Relaxed surfaces of In2SeS (R3m)

Miller indices refer to the conventional cell with roughly a = 4.0 Å, c = 25.4 Å. A slab's termination, or an adsorbate's site, needn't be the most stable one. Unless it was free, the lattice is the bulk crystal's, which may come from another functional.

A (0001) slab (4 In, 2 S and 2 Se atoms), relaxed in r2SCAN with the first 4 atoms held:
8
Lattice="3.9672 0 0 -1.9836 3.4357 0 0 0 28.0991" pbc="T T F"
In 1.984 1.145 11.09
Se 0 0 12.387
S 0 2.29 15.712
In 0 0 16.832
S 0 0 7.172
In 1.984 1.145 8.29
In 0 0 19.631
Se 0 2.29 20.932

A (11-20) slab (14 In, 7 S and 7 Se atoms), relaxed in r2SCAN:
28
Lattice="6.8713 0 0 2.2904 8.5422 0 0 0 26.2415" pbc="T T F"
Se 2.341 4 6.873
S 4.599 7.322 7.261
In 7.131 2.744 7.443
In 2.554 8.482 7.626
In 3.372 2.853 8.994
In 3.386 0.039 9.114
Se 5.669 4.164 9.062
S 7.922 7.373 9.271
In 6.81 2.885 11.126
Se 2.254 4.133 11.072
In 6.811 0.067 11.191
S 4.521 7.522 11.167
In 3.365 0.108 13.121
In 3.368 2.896 13.121
Se 5.677 4.187 13.121
S 7.933 7.482 13.121
In 6.811 0.067 15.05
In 6.81 2.885 15.115
S 4.521 7.522 15.074
Se 2.254 4.133 15.17
S 7.922 7.373 16.97
In 3.386 0.039 17.127
In 3.372 2.853 17.247
Se 5.669 4.164 17.179
In 2.554 8.482 18.615
In 7.131 2.744 18.798
S 4.599 7.322 18.98
Se 2.341 4 19.369

A (01-18) slab (14 In, 7 S and 7 Se atoms), relaxed in r2SCAN with the first 12 atoms held:
28
Lattice="3.9672 0 0 0 12.5263 0 0 0 30.1274" pbc="T T F"
In 0 9.422 11.856
S 0 3.398 12.113
In 1.984 5 12.151
Se 1.984 9.469 13.586
In 1.984 6.909 14.199
S 1.984 0.886 14.456
In 0 2.487 14.494
Se 0 6.956 15.929
In 0 4.396 16.542
S 0 10.899 16.799
In 1.984 12.5 16.837
Se 1.984 4.443 18.272
In 0 0.039 6.706
S 0 8.296 7.422
In 1.984 9.874 7.773
Se 1.984 1.562 7.956
In 1.984 12.085 9.585
S 1.984 5.869 9.754
In 0 7.449 9.843
Se 0 12.053 11.276
In 1.984 1.855 18.953
In 0 10.042 19.189
S 1.984 8.515 19.421
Se 0 1.916 20.697
In 0 11.85 21.274
In 1.984 8.616 22.042
S 0 7.497 22.819
Se 1.984 11.221 22.86

A (0 1 -1 11) slab (14 In, 7 S and 7 Se atoms), relaxed in r2SCAN with the first 15 atoms held:
28
Lattice="3.9672 0 0 1.9836 15.2205 0 0 0 30.227" pbc="T T F"
Se 3.967 11.898 11.488
In 3.967 9.274 11.7
S 1.984 0.439 12.955
In 3.967 2.015 13.239
Se 1.984 9.054 13.416
In 1.984 6.43 13.628
S 1.984 12.816 14.883
In 3.967 14.392 15.167
Se 3.967 6.21 15.344
In 3.967 3.587 15.556
S 3.967 9.972 16.811
In 1.984 11.549 17.095
Se 1.984 3.367 17.272
In 1.984 0.743 17.484
S 1.984 7.129 18.739
S 3.967 8.698 7.073
In 1.984 10.351 7.073
S 1.984 6.079 9.14
In 3.967 7.672 9.365
In 1.984 11.308 9.814
S 3.967 3.26 11.028
In 1.984 4.833 11.336
In 3.967 8.481 18.867
Se 3.967 0.472 19.213
In 1.984 13.059 19.424
Se 3.967 12.692 21.119
In 3.967 10.068 21.433
Se 1.984 9.187 22.7
